Relaxed structures from a DFT study of dicobalt hexacarbonyl tert-butylacetylene adsorbed on bare TiN(100)

They can include metastable forms and reference structures, such as a clean host or a free molecule. Learned potentials proposed many of the starting structures, and made any amorphous part.

A slab (C12Co2H10N80O6Ti80), relaxed in r2SCAN+rVV10 with the first 80 atoms held:
190
Lattice="13.3585 0 0 0 13.3585 0 0 0 30" pbc="T T F"
N 0 0 5
N 6.679 0 5
Ti 4.676 0.668 5
Ti 11.355 0.668 5
N 2.672 1.336 5
N 9.351 1.336 5
Ti 0.668 2.004 5
Ti 7.347 2.004 5
N 5.343 2.672 5
N 12.023 2.672 5
Ti 3.34 3.34 5
Ti 10.019 3.34 5
N 1.336 4.008 5
N 8.015 4.008 5
Ti 6.011 4.676 5
Ti 12.691 4.676 5
N 4.008 5.343 5
N 10.687 5.343 5
Ti 2.004 6.011 5
Ti 8.683 6.011 5
N 0 6.679 5
N 6.679 6.679 5
Ti 4.676 7.347 5
Ti 11.355 7.347 5
N 2.672 8.015 5
N 9.351 8.015 5
Ti 0.668 8.683 5
Ti 7.347 8.683 5
N 5.343 9.351 5
N 12.023 9.351 5
Ti 3.34 10.019 5
Ti 10.019 10.019 5
N 1.336 10.687 5
N 8.015 10.687 5
Ti 6.011 11.355 5
Ti 12.691 11.355 5
N 4.008 12.023 5
N 10.687 12.023 5
Ti 2.004 12.691 5
Ti 8.683 12.691 5
Ti 0 0 7.112
Ti 6.679 0 7.112
N 4.676 0.668 7.112
N 11.355 0.668 7.112
Ti 2.672 1.336 7.112
Ti 9.351 1.336 7.112
N 0.668 2.004 7.112
N 7.347 2.004 7.112
Ti 5.343 2.672 7.112
Ti 12.023 2.672 7.112
N 3.34 3.34 7.112
N 10.019 3.34 7.112
Ti 1.336 4.008 7.112
Ti 8.015 4.008 7.112
N 6.011 4.676 7.112
N 12.691 4.676 7.112
Ti 4.008 5.343 7.112
Ti 10.687 5.343 7.112
N 2.004 6.011 7.112
N 8.683 6.011 7.112
Ti 0 6.679 7.112
Ti 6.679 6.679 7.112
N 4.676 7.347 7.112
N 11.355 7.347 7.112
Ti 2.672 8.015 7.112
Ti 9.351 8.015 7.112
N 0.668 8.683 7.112
N 7.347 8.683 7.112
Ti 5.343 9.351 7.112
Ti 12.023 9.351 7.112
N 3.34 10.019 7.112
N 10.019 10.019 7.112
Ti 1.336 10.687 7.112
Ti 8.015 10.687 7.112
N 6.011 11.355 7.112
N 12.691 11.355 7.112
Ti 4.008 12.023 7.112
Ti 10.687 12.023 7.112
N 2.004 12.691 7.112
N 8.683 12.691 7.112
N 6.68 -0.001 9.24
Ti 4.669 0.669 9.219
Ti 11.346 0.655 9.239
N 2.668 1.333 9.24
Ti 0.665 1.992 9.224
Ti 7.356 2 9.224
N 5.344 2.67 9.239
N 12.021 2.669 9.239
Ti 3.338 3.344 9.219
Ti 10.013 3.328 9.224
N 1.334 4.006 9.238
N 8.015 4.01 9.24
Ti 6.01 4.673 9.221
Ti 12.692 4.677 9.217
N 4.01 5.345 9.238
N 10.687 5.343 9.238
Ti 2.008 6.012 9.218
Ti 8.687 6.021 9.225
N -0.001 6.684 9.242
N 6.683 6.681 9.242
Ti 4.68 7.348 9.22
Ti 11.347 7.362 9.224
N 2.672 8.017 9.238
N 9.354 8.018 9.248
Ti 0.663 8.697 9.225
Ti 7.369 8.688 9.232
N 5.346 9.351 9.241
Ti 3.329 10.024 9.224
Ti 10.022 10.026 9.245
N 1.331 10.687 9.248
N 8.02 10.689 9.24
Ti 6.024 11.349 9.224
Ti 12.684 11.356 9.245
N 4.007 12.022 9.241
Ti 1.986 12.678 9.231
Ti 8.699 12.69 9.238
N 13.354 13.357 9.24
N 9.351 1.334 9.254
N 12.021 9.355 9.259
N 10.688 12.021 9.261
Ti 6.674 0.003 11.228
Ti 2.671 1.337 11.232
Ti 5.34 2.673 11.23
Ti 12.023 2.676 11.229
Ti 1.337 4.008 11.231
Ti 8.011 4.012 11.234
Ti 4.009 5.343 11.232
Ti 10.689 5.341 11.228
Ti 0.005 6.674 11.232
Ti 6.682 6.681 11.235
Ti 2.676 8.012 11.229
Ti 5.344 9.35 11.232
Ti 4.005 12.022 11.233
Ti 0.014 0.005 11.291
N 11.349 0.693 11.329
Ti 9.339 1.359 11.32
N 11.372 7.33 11.335
Ti 9.355 8.007 11.309
N 0.674 8.659 11.335
Ti 12.027 9.345 11.318
N 10.025 10.011 11.315
Ti 1.34 10.681 11.31
Ti 8.002 10.675 11.293
N 12.692 11.348 11.316
N 8.664 12.712 11.323
N 4.673 0.669 11.382
N 0.671 2.014 11.37
N 7.333 2.011 11.372
N 3.339 3.34 11.385
N 10.02 3.353 11.37
N 6.01 4.677 11.386
N 12.693 4.676 11.381
N 2.007 6.009 11.383
N 8.683 6.003 11.373
N 4.677 7.345 11.383
N 7.339 8.676 11.373
N 3.349 10.013 11.373
N 6.002 11.358 11.37
Ti 10.683 12.028 11.357
N 2.015 12.694 11.37
O 8.226 10.794 13.511
O 13.19 13.277 13.523
O 9.691 8.057 13.57
O 1.084 10.453 13.55
O 9.35 1.334 13.674
C 9.247 11.366 13.684
C 12.138 12.787 13.745
C 10.672 8.599 13.944
C 0.052 10.025 13.937
C 9.807 0.438 14.294
Co 10.603 12.235 14.276
Co 11.984 9.427 14.694
C 10.548 10.644 15.58
H 0.883 12.349 15.672
C 11.691 11.218 15.799
C 12.569 8.27 15.888
H 9.663 10.269 16.062
H 12.307 0.532 16.346
H 1.025 10.762 16.438
O 12.999 7.439 16.559
C 0.668 11.783 16.578
C 12.535 11.797 16.907
C 12.086 13.236 17.19
H 1.225 12.233 17.403
H 11.013 13.283 17.381
H 12.55 9.896 17.98
H 12.615 0.252 18.068
C 12.281 10.937 18.157
H 11.23 10.981 18.449
H 12.887 11.311 18.984

A slab (C12Co2H10N80O6Ti80), relaxed in r2SCAN+rVV10 with the first 80 atoms held:
190
Lattice="13.3585 0 0 0 13.3585 0 0 0 30" pbc="T T F"
N 0 0 5
N 6.679 0 5
Ti 4.676 0.668 5
Ti 11.355 0.668 5
N 2.672 1.336 5
N 9.351 1.336 5
Ti 0.668 2.004 5
Ti 7.347 2.004 5
N 5.343 2.672 5
N 12.023 2.672 5
Ti 3.34 3.34 5
Ti 10.019 3.34 5
N 1.336 4.008 5
N 8.015 4.008 5
Ti 6.011 4.676 5
Ti 12.691 4.676 5
N 4.008 5.343 5
N 10.687 5.343 5
Ti 2.004 6.011 5
Ti 8.683 6.011 5
N 0 6.679 5
N 6.679 6.679 5
Ti 4.676 7.347 5
Ti 11.355 7.347 5
N 2.672 8.015 5
N 9.351 8.015 5
Ti 0.668 8.683 5
Ti 7.347 8.683 5
N 5.343 9.351 5
N 12.023 9.351 5
Ti 3.34 10.019 5
Ti 10.019 10.019 5
N 1.336 10.687 5
N 8.015 10.687 5
Ti 6.011 11.355 5
Ti 12.691 11.355 5
N 4.008 12.023 5
N 10.687 12.023 5
Ti 2.004 12.691 5
Ti 8.683 12.691 5
Ti 0 0 7.112
Ti 6.679 0 7.112
N 4.676 0.668 7.112
N 11.355 0.668 7.112
Ti 2.672 1.336 7.112
Ti 9.351 1.336 7.112
N 0.668 2.004 7.112
N 7.347 2.004 7.112
Ti 5.343 2.672 7.112
Ti 12.023 2.672 7.112
N 3.34 3.34 7.112
N 10.019 3.34 7.112
Ti 1.336 4.008 7.112
Ti 8.015 4.008 7.112
N 6.011 4.676 7.112
N 12.691 4.676 7.112
Ti 4.008 5.343 7.112
Ti 10.687 5.343 7.112
N 2.004 6.011 7.112
N 8.683 6.011 7.112
Ti 0 6.679 7.112
Ti 6.679 6.679 7.112
N 4.676 7.347 7.112
N 11.355 7.347 7.112
Ti 2.672 8.015 7.112
Ti 9.351 8.015 7.112
N 0.668 8.683 7.112
N 7.347 8.683 7.112
Ti 5.343 9.351 7.112
Ti 12.023 9.351 7.112
N 3.34 10.019 7.112
N 10.019 10.019 7.112
Ti 1.336 10.687 7.112
Ti 8.015 10.687 7.112
N 6.011 11.355 7.112
N 12.691 11.355 7.112
Ti 4.008 12.023 7.112
Ti 10.687 12.023 7.112
N 2.004 12.691 7.112
N 8.683 12.691 7.112
N 0.003 0.004 9.245
N 6.679 0.002 9.238
Ti 4.665 0.684 9.227
Ti 11.377 0.678 9.233
N 9.354 1.336 9.241
Ti 7.336 2.009 9.224
N 5.338 2.672 9.247
N 12.028 2.671 9.246
Ti 10.03 3.335 9.223
N 8.012 4.008 9.241
Ti 5.989 4.665 9.234
Ti 12.701 4.659 9.228
N 4.005 5.34 9.246
N 10.687 5.341 9.238
Ti 2.01 5.993 9.227
Ti 8.677 6.011 9.22
N 0.001 6.675 9.243
N 6.675 6.676 9.242
Ti 4.673 7.337 9.225
Ti 11.351 7.346 9.219
N 2.671 8.013 9.237
N 9.349 8.013 9.238
Ti 0.666 8.682 9.218
Ti 7.347 8.686 9.221
N 5.343 9.35 9.239
N 12.023 9.352 9.239
Ti 3.341 10.02 9.217
Ti 10.019 10.016 9.221
N 1.337 10.69 9.237
N 8.018 10.689 9.238
Ti 6.015 11.356 9.219
Ti 12.693 11.364 9.224
N 4.007 12.027 9.243
N 10.691 12.026 9.241
Ti 1.997 12.709 9.227
Ti 8.689 12.691 9.22
N 2.67 1.339 9.265
Ti 0.676 2.009 9.251
Ti 3.331 3.336 9.251
N 1.337 4.005 9.266
Ti 9.353 1.335 11.233
Ti 8.013 4.008 11.233
Ti 10.682 5.347 11.228
Ti 6.676 6.679 11.235
Ti 13.352 6.687 11.236
Ti 2.671 8.02 11.227
Ti 9.349 8.015 11.232
Ti 5.345 9.351 11.232
Ti 12.021 9.351 11.232
Ti 1.337 10.683 11.228
Ti 8.017 10.687 11.232
Ti 4.013 12.015 11.236
Ti 10.69 12.023 11.234
Ti 6.684 13.355 11.228
N 4.688 0.642 11.325
N 0.669 2.005 11.323
Ti 5.352 2.672 11.309
Ti 12.014 2.671 11.308
N 3.339 3.338 11.323
N 12.678 4.7 11.329
Ti 4.012 5.351 11.309
N 1.988 6.037 11.322
N 2.019 12.668 11.326
Ti 13.354 13.352 11.307
N 11.345 0.662 11.371
Ti 2.677 1.327 11.358
N 7.357 1.998 11.369
N 10.008 3.345 11.368
Ti 1.331 4.017 11.364
N 6.021 4.681 11.375
N 8.681 6.013 11.383
N 11.351 7.349 11.383
N 4.676 7.358 11.37
N 0.667 8.685 11.38
N 7.347 8.683 11.385
N 3.341 10.018 11.38
N 10.019 10.019 11.385
N 12.689 11.344 11.369
N 6.015 11.353 11.383
N 8.685 12.689 11.382
O 0.267 0.044 13.511
O 5.143 2.462 13.531
O 12.189 2.853 13.532
O 3.714 5.299 13.522
C 1.285 0.562 13.825
C 4.124 1.926 13.81
C 13.215 3.362 13.839
C 2.666 4.803 13.774
Co 2.713 1.233 14.501
Co 1.262 4.111 14.477
C 0.653 5.467 15.419
C 2.666 3.034 15.519
C 3.392 13.282 15.458
H 12.31 1.438 15.731
C 1.539 2.446 15.784
O 0.222 6.415 15.91
O 3.874 12.357 15.949
H 3.535 3.471 15.976
H 0.011 0.087 16.157
C 12.939 1.021 16.518
C 0.673 2.002 16.938
H 12.659 3.694 16.911
H 12.307 0.794 17.379
H 2.064 0.44 17.561
C 0.021 3.231 17.584
H 0.766 3.979 17.859
C 1.588 1.328 17.974
H 2.365 2.014 18.314
H 12.854 2.918 18.489
H 0.991 1.024 18.836

A slab (C12Co2H10N80O6Ti80), relaxed in r2SCAN+rVV10 with the first 80 atoms held:
190
Lattice="13.3585 0 0 0 13.3585 0 0 0 30" pbc="T T F"
N 0 0 5
N 6.679 0 5
Ti 4.676 0.668 5
Ti 11.355 0.668 5
N 2.672 1.336 5
N 9.351 1.336 5
Ti 0.668 2.004 5
Ti 7.347 2.004 5
N 5.343 2.672 5
N 12.023 2.672 5
Ti 3.34 3.34 5
Ti 10.019 3.34 5
N 1.336 4.008 5
N 8.015 4.008 5
Ti 6.011 4.676 5
Ti 12.691 4.676 5
N 4.008 5.343 5
N 10.687 5.343 5
Ti 2.004 6.011 5
Ti 8.683 6.011 5
N 0 6.679 5
N 6.679 6.679 5
Ti 4.676 7.347 5
Ti 11.355 7.347 5
N 2.672 8.015 5
N 9.351 8.015 5
Ti 0.668 8.683 5
Ti 7.347 8.683 5
N 5.343 9.351 5
N 12.023 9.351 5
Ti 3.34 10.019 5
Ti 10.019 10.019 5
N 1.336 10.687 5
N 8.015 10.687 5
Ti 6.011 11.355 5
Ti 12.691 11.355 5
N 4.008 12.023 5
N 10.687 12.023 5
Ti 2.004 12.691 5
Ti 8.683 12.691 5
Ti 0 0 7.112
Ti 6.679 0 7.112
N 4.676 0.668 7.112
N 11.355 0.668 7.112
Ti 2.672 1.336 7.112
Ti 9.351 1.336 7.112
N 0.668 2.004 7.112
N 7.347 2.004 7.112
Ti 5.343 2.672 7.112
Ti 12.023 2.672 7.112
N 3.34 3.34 7.112
N 10.019 3.34 7.112
Ti 1.336 4.008 7.112
Ti 8.015 4.008 7.112
N 6.011 4.676 7.112
N 12.691 4.676 7.112
Ti 4.008 5.343 7.112
Ti 10.687 5.343 7.112
N 2.004 6.011 7.112
N 8.683 6.011 7.112
Ti 0 6.679 7.112
Ti 6.679 6.679 7.112
N 4.676 7.347 7.112
N 11.355 7.347 7.112
Ti 2.672 8.015 7.112
Ti 9.351 8.015 7.112
N 0.668 8.683 7.112
N 7.347 8.683 7.112
Ti 5.343 9.351 7.112
Ti 12.023 9.351 7.112
N 3.34 10.019 7.112
N 10.019 10.019 7.112
Ti 1.336 10.687 7.112
Ti 8.015 10.687 7.112
N 6.011 11.355 7.112
N 12.691 11.355 7.112
Ti 4.008 12.023 7.112
Ti 10.687 12.023 7.112
N 2.004 12.691 7.112
N 8.683 12.691 7.112
N 6.677 0 9.241
Ti 4.653 0.657 9.236
Ti 11.382 0.65 9.231
N 2.67 1.334 9.243
N 9.354 1.335 9.239
Ti 0.671 1.978 9.229
Ti 7.338 2.004 9.217
N 5.338 2.668 9.24
N 12.024 2.67 9.245
Ti 3.336 3.331 9.224
Ti 10.011 3.341 9.216
N 1.334 4.003 9.24
N 8.012 4.006 9.237
Ti 6.013 4.677 9.222
Ti 12.691 4.679 9.216
N 4.008 5.342 9.238
N 10.687 5.344 9.237
Ti 2.006 6.013 9.216
Ti 8.683 6.009 9.221
N 0.001 6.682 9.236
N 6.682 6.681 9.238
Ti 4.679 7.348 9.216
Ti 11.355 7.351 9.221
N 2.672 8.019 9.242
N 9.355 8.02 9.24
Ti 0.661 8.697 9.234
Ti 7.353 8.685 9.218
N 5.345 9.353 9.237
N 12.026 9.354 9.242
Ti 3.335 10.034 9.228
Ti 10.042 10.033 9.238
N 8.02 10.688 9.242
Ti 6.006 11.36 9.223
Ti 12.706 11.37 9.243
N 4 12.025 9.248
Ti 8.699 12.686 9.226
N 1.338 10.688 9.259
N 10.694 12.024 9.254
Ti 1.982 12.691 9.26
N 0.001 13.357 9.278
Ti 6.681 0.001 11.232
Ti 9.347 1.339 11.228
Ti 5.34 2.671 11.233
Ti 12.021 2.694 11.23
Ti 1.341 4.019 11.229
Ti 8.01 4.008 11.232
Ti 4.012 5.343 11.23
Ti 10.682 5.347 11.23
Ti 0 6.675 11.228
Ti 6.682 6.68 11.232
Ti 2.678 8.002 11.233
Ti 9.352 8.018 11.232
Ti 5.348 9.348 11.227
Ti 8.016 10.686 11.236
N 11.323 0.724 11.303
Ti 2.667 1.345 11.297
N 0.655 2.032 11.346
Ti 12.017 9.333 11.287
N 3.354 9.993 11.339
Ti 1.354 10.672 11.328
N 12.706 11.308 11.272
Ti 4.023 12.024 11.298
Ti 10.665 12.013 11.339
N 2.012 12.692 11.324
N 4.686 0.673 11.371
N 7.344 2.007 11.381
N 10.014 3.345 11.38
N 3.341 3.353 11.364
N 6.011 4.676 11.386
N 12.69 4.68 11.384
N 2.006 6.01 11.384
N 8.682 6.011 11.386
N 4.681 7.344 11.384
N 11.352 7.335 11.37
N 0.682 8.659 11.351
N 7.35 8.681 11.383
N 10.011 10.013 11.383
N 6.02 11.35 11.374
N 8.676 12.695 11.381
Ti 13.329 13.354 11.523
C 12.267 12.761 13.304
O 11.153 12.278 13.435
O 2.546 1.402 13.588
O 12.206 9.403 13.589
O 3.747 11.842 13.57
C 2.687 11.373 13.775
C 1.566 0.815 13.869
C 13.175 9.98 13.907
Co 1.242 10.753 14.528
Co 0.267 13.242 14.554
C 12.474 1.014 15.183
C 1.956 9.399 15.396
O 11.735 1.802 15.584
H 11.103 10.578 15.708
C 1.439 12.319 15.813
O 2.45 8.482 15.879
C 0.202 11.871 15.951
H 10.811 12.271 16.094
H 2.339 12.549 16.357
C 11.168 11.324 16.5
H 12.96 9.31 16.899
C 12.596 11.454 17.026
H 10.504 11.022 17.313
C 13.043 10.116 17.63
H 12.353 0.149 17.726
H 0.719 10.164 17.975
C 12.646 12.534 18.119
H 12.406 9.872 18.483
H 0.293 12.619 18.537
H 11.957 12.271 18.925

A slab (C12Co2H10N80O6Ti80), relaxed in rev-vdW-DF2 with the first 80 atoms held:
190
Lattice="13.3772 0 0 0 13.3772 0 0 0 30.042" pbc="T T F"
N 0 0 5.007
N 6.688 0 5.007
Ti 4.683 0.669 5.007
Ti 11.371 0.669 5.007
N 2.676 1.338 5.007
N 9.364 1.338 5.007
Ti 0.669 2.007 5.007
Ti 7.357 2.007 5.007
N 5.351 2.676 5.007
N 12.04 2.676 5.007
Ti 3.345 3.345 5.007
Ti 10.033 3.345 5.007
N 1.338 4.014 5.007
N 8.026 4.014 5.007
Ti 6.019 4.683 5.007
Ti 12.709 4.683 5.007
N 4.014 5.351 5.007
N 10.702 5.351 5.007
Ti 2.007 6.019 5.007
Ti 8.695 6.019 5.007
N 0 6.688 5.007
N 6.688 6.688 5.007
Ti 4.683 7.357 5.007
Ti 11.371 7.357 5.007
N 2.676 8.026 5.007
N 9.364 8.026 5.007
Ti 0.669 8.695 5.007
Ti 7.357 8.695 5.007
N 5.351 9.364 5.007
N 12.04 9.364 5.007
Ti 3.345 10.033 5.007
Ti 10.033 10.033 5.007
N 1.338 10.702 5.007
N 8.026 10.702 5.007
Ti 6.019 11.371 5.007
Ti 12.709 11.371 5.007
N 4.014 12.04 5.007
N 10.702 12.04 5.007
Ti 2.007 12.709 5.007
Ti 8.695 12.709 5.007
Ti 0 0 7.122
Ti 6.688 0 7.122
N 4.683 0.669 7.122
N 11.371 0.669 7.122
Ti 2.676 1.338 7.122
Ti 9.364 1.338 7.122
N 0.669 2.007 7.122
N 7.357 2.007 7.122
Ti 5.351 2.676 7.122
Ti 12.04 2.676 7.122
N 3.345 3.345 7.122
N 10.033 3.345 7.122
Ti 1.338 4.014 7.122
Ti 8.026 4.014 7.122
N 6.019 4.683 7.122
N 12.709 4.683 7.122
Ti 4.014 5.351 7.122
Ti 10.702 5.351 7.122
N 2.007 6.019 7.122
N 8.695 6.019 7.122
Ti 0 6.688 7.122
Ti 6.688 6.688 7.122
N 4.683 7.357 7.122
N 11.371 7.357 7.122
Ti 2.676 8.026 7.122
Ti 9.364 8.026 7.122
N 0.669 8.695 7.122
N 7.357 8.695 7.122
Ti 5.351 9.364 7.122
Ti 12.04 9.364 7.122
N 3.345 10.033 7.122
N 10.033 10.033 7.122
Ti 1.338 10.702 7.122
Ti 8.026 10.702 7.122
N 6.019 11.371 7.122
N 12.709 11.371 7.122
Ti 4.014 12.04 7.122
Ti 10.702 12.04 7.122
N 2.007 12.709 7.122
N 8.695 12.709 7.122
Ti 4.688 0.668 9.229
Ti 11.379 0.683 9.249
Ti 0.653 2.008 9.25
Ti 7.375 2.019 9.241
Ti 3.332 3.35 9.233
Ti 6.031 4.677 9.234
Ti 1.986 6.015 9.241
Ti 8.7 6.006 9.236
Ti 11.379 7.342 9.234
Ti 4.678 7.357 9.23
Ti 0.665 8.685 9.235
Ti 7.354 8.695 9.227
Ti 3.345 10.036 9.23
Ti 10.032 10.031 9.226
Ti 6.022 11.367 9.229
Ti 12.714 11.382 9.234
Ti 1.998 12.713 9.234
Ti 8.699 12.72 9.234
N 0 0.002 9.266
N 6.692 0.004 9.254
N 2.675 1.339 9.253
N 9.369 1.34 9.251
N 5.352 2.676 9.255
N 12.039 2.678 9.274
Ti 10.04 3.343 9.257
N 1.333 4.011 9.251
N 8.031 4.014 9.259
Ti 12.705 4.675 9.258
N 10.703 5.347 9.273
N 4.011 5.352 9.254
N 6.688 6.687 9.252
N 13.374 6.685 9.259
N 2.672 8.025 9.255
N 9.365 8.022 9.254
N 5.349 9.363 9.251
N 12.039 9.365 9.252
N 1.338 10.7 9.254
N 8.028 10.704 9.252
N 4.013 12.041 9.252
N 10.704 12.042 9.252
Ti 6.689 -0.001 11.247
Ti 2.682 1.335 11.243
Ti 5.353 2.676 11.247
Ti 4.014 5.353 11.246
Ti 6.684 6.693 11.244
Ti 2.674 8.025 11.249
Ti 9.36 8.032 11.247
Ti 5.349 9.365 11.247
Ti 12.038 9.366 11.243
Ti 1.342 10.697 11.248
Ti 8.026 10.702 11.246
Ti 4.016 12.039 11.245
Ti 10.702 12.035 11.242
N 11.378 0.642 11.342
Ti 9.35 1.332 11.304
N 0.687 1.988 11.346
N 10.029 3.354 11.337
Ti 1.351 4.022 11.302
Ti 8.02 4.02 11.319
N 12.704 4.687 11.337
Ti 10.697 5.358 11.332
Ti 13.374 6.697 11.321
Ti 0.013 13.356 11.329
N 4.685 0.667 11.396
N 7.347 2.003 11.385
Ti 12.041 2.669 11.372
N 3.355 3.341 11.382
N 6.011 4.689 11.387
N 2.016 6.027 11.384
N 8.688 6.043 11.352
N 4.681 7.36 11.397
N 11.354 7.374 11.351
N 0.67 8.704 11.387
N 7.354 8.698 11.397
N 3.346 10.032 11.399
N 10.031 10.033 11.395
N 6.021 11.37 11.399
N 12.708 11.358 11.384
N 2.021 12.701 11.387
N 8.693 12.698 11.385
O 9.568 1.424 13.54
O 1.196 3.925 13.552
O 8.248 4.262 13.602
O 13.051 6.646 13.58
C 10.643 1.909 13.709
O 0.003 13.372 13.716
C 0.161 3.382 13.774
C 9.278 4.723 13.974
C 12.086 6.071 13.971
C 12.935 0.9 14.345
Co 12.158 2.489 14.309
Co 10.739 5.281 14.73
C 10.85 3.397 15.625
H 1.107 5.279 15.74
C 12.001 3.964 15.852
C 10.145 6.46 15.918
H 10.012 2.91 16.109
H 1.104 2.795 16.428
H 13.301 6.386 16.48
C 0.508 5.469 16.64
O 9.716 7.317 16.569
C 12.968 4.285 16.97
C 0.446 3.042 17.273
H 13.193 2.165 17.479
H 1.197 5.642 17.48
H 11.47 5.492 18.027
H 1.072 3.24 18.157
C 12.121 4.627 18.214
H 11.493 3.773 18.507
H 12.787 4.874 19.054

A slab (C12Co2H10N80O6Ti80), relaxed in vdW-DF2 with the first 80 atoms held:
190
Lattice="13.6898 0 0 0 13.6898 0 0 0 30.744" pbc="T T F"
N 0 0 5.124
N 6.845 0 5.124
Ti 4.792 0.685 5.124
Ti 11.637 0.685 5.124
N 2.738 1.369 5.124
N 9.583 1.369 5.124
Ti 0.685 2.054 5.124
Ti 7.529 2.054 5.124
N 5.476 2.738 5.124
N 12.321 2.738 5.124
Ti 3.423 3.423 5.124
Ti 10.268 3.423 5.124
N 1.369 4.107 5.124
N 8.214 4.107 5.124
Ti 6.16 4.792 5.124
Ti 13.006 4.792 5.124
N 4.107 5.476 5.124
N 10.952 5.476 5.124
Ti 2.054 6.16 5.124
Ti 8.898 6.16 5.124
N 0 6.845 5.124
N 6.845 6.845 5.124
Ti 4.792 7.529 5.124
Ti 11.637 7.529 5.124
N 2.738 8.214 5.124
N 9.583 8.214 5.124
Ti 0.685 8.898 5.124
Ti 7.529 8.898 5.124
N 5.476 9.583 5.124
N 12.321 9.583 5.124
Ti 3.423 10.268 5.124
Ti 10.268 10.268 5.124
N 1.369 10.952 5.124
N 8.214 10.952 5.124
Ti 6.16 11.637 5.124
Ti 13.006 11.637 5.124
N 4.107 12.321 5.124
N 10.952 12.321 5.124
Ti 2.054 13.006 5.124
Ti 8.898 13.006 5.124
Ti 0 0 7.288
Ti 6.845 0 7.288
N 4.792 0.685 7.288
N 11.637 0.685 7.288
Ti 2.738 1.369 7.288
Ti 9.583 1.369 7.288
N 0.685 2.054 7.288
N 7.529 2.054 7.288
Ti 5.476 2.738 7.288
Ti 12.321 2.738 7.288
N 3.423 3.423 7.288
N 10.268 3.423 7.288
Ti 1.369 4.107 7.288
Ti 8.214 4.107 7.288
N 6.16 4.792 7.288
N 13.006 4.792 7.288
Ti 4.107 5.476 7.288
Ti 10.952 5.476 7.288
N 2.054 6.16 7.288
N 8.898 6.16 7.288
Ti 0 6.845 7.288
Ti 6.845 6.845 7.288
N 4.792 7.529 7.288
N 11.637 7.529 7.288
Ti 2.738 8.214 7.288
Ti 9.583 8.214 7.288
N 0.685 8.898 7.288
N 7.529 8.898 7.288
Ti 5.476 9.583 7.288
Ti 12.321 9.583 7.288
N 3.423 10.268 7.288
N 10.268 10.268 7.288
Ti 1.369 10.952 7.288
Ti 8.214 10.952 7.288
N 6.16 11.637 7.288
N 13.006 11.637 7.288
Ti 4.107 12.321 7.288
Ti 10.952 12.321 7.288
N 2.054 13.006 7.288
N 8.898 13.006 7.288
Ti 4.799 0.684 9.447
Ti 4.786 7.528 9.449
Ti 7.524 8.899 9.445
Ti 3.423 10.271 9.45
Ti 10.265 10.267 9.443
Ti 6.163 11.63 9.447
N 0.001 0.001 9.491
N 6.848 0.004 9.483
Ti 11.648 0.696 9.474
N 2.739 1.371 9.481
N 9.587 1.37 9.48
Ti 0.67 2.051 9.475
Ti 7.551 2.071 9.467
N 5.477 2.739 9.485
N 12.32 2.739 9.49
Ti 3.406 3.433 9.456
Ti 10.266 3.415 9.478
N 1.367 4.105 9.48
N 8.218 4.108 9.489
Ti 6.178 4.784 9.457
Ti 13.014 4.787 9.479
N 4.105 5.477 9.484
N 10.954 5.471 9.486
Ti 8.897 6.144 9.454
Ti 2.026 6.157 9.468
N 6.843 6.844 9.48
N 13.687 6.842 9.489
Ti 11.651 7.516 9.453
N 2.735 8.212 9.485
N 9.584 8.211 9.479
Ti 0.679 8.883 9.458
N 5.473 9.581 9.479
N 12.321 9.585 9.479
N 1.37 10.948 9.483
N 8.216 10.955 9.48
Ti 13.015 11.651 9.454
N 4.107 12.323 9.481
N 10.953 12.323 9.479
Ti 2.041 13.011 9.455
Ti 8.9 13.023 9.456
Ti 2.744 1.368 11.513
Ti 5.481 2.738 11.521
Ti 4.113 5.477 11.52
Ti 6.841 6.853 11.514
Ti 2.736 8.207 11.523
Ti 9.581 8.217 11.512
Ti 5.473 9.586 11.518
Ti 12.316 9.589 11.513
Ti 1.375 10.941 11.52
Ti 8.215 10.952 11.517
Ti 4.107 12.322 11.516
Ti 10.951 12.319 11.511
Ti 6.842 13.687 11.52
N 11.644 0.661 11.595
Ti 9.559 1.364 11.584
N 0.699 2.035 11.598
Ti 12.324 2.729 11.603
N 3.433 3.419 11.643
N 10.271 3.433 11.589
Ti 1.388 4.123 11.585
Ti 8.212 4.122 11.61
N 6.153 4.8 11.649
N 12.994 4.792 11.588
Ti 10.948 5.481 11.56
N 8.896 6.186 11.603
Ti 13.676 6.856 11.613
N 11.616 7.544 11.603
N 0.684 8.906 11.649
N 10.265 10.268 11.648
N 13.004 11.623 11.641
N 2.068 12.997 11.643
N 8.896 12.995 11.644
Ti 0.018 13.659 11.614
N 4.793 0.683 11.651
N 7.519 2.05 11.65
N 2.063 6.166 11.65
N 4.792 7.532 11.653
N 7.527 8.902 11.65
N 3.424 10.265 11.655
N 6.16 11.636 11.653
O 9.852 1.475 13.883
O 1.15 3.972 13.879
O 8.534 4.411 13.944
O 13.27 6.756 13.927
O 0.016 13.671 14.04
C 10.918 1.923 14.162
C 0.151 3.421 14.213
C 9.523 4.862 14.432
C 12.339 6.217 14.44
C 13.282 0.846 14.744
Co 12.474 2.464 14.787
Co 10.966 5.459 15.266
H 1.212 5.093 16.206
C 11.172 3.474 16.277
C 12.287 4.016 16.541
C 10.358 6.639 16.512
H 10.285 2.977 16.613
H 0.157 6.366 16.837
H 0.975 2.67 17.12
C 0.662 5.431 17.084
O 9.92 7.487 17.173
C 13.339 4.365 17.57
H 1.383 5.63 17.881
C 0.411 3.066 17.964
H 13.408 2.293 18.303
H 12.027 5.818 18.579
H 1.107 3.29 18.776
C 12.582 4.912 18.82
H 11.884 4.168 19.208
H 13.307 5.15 19.603
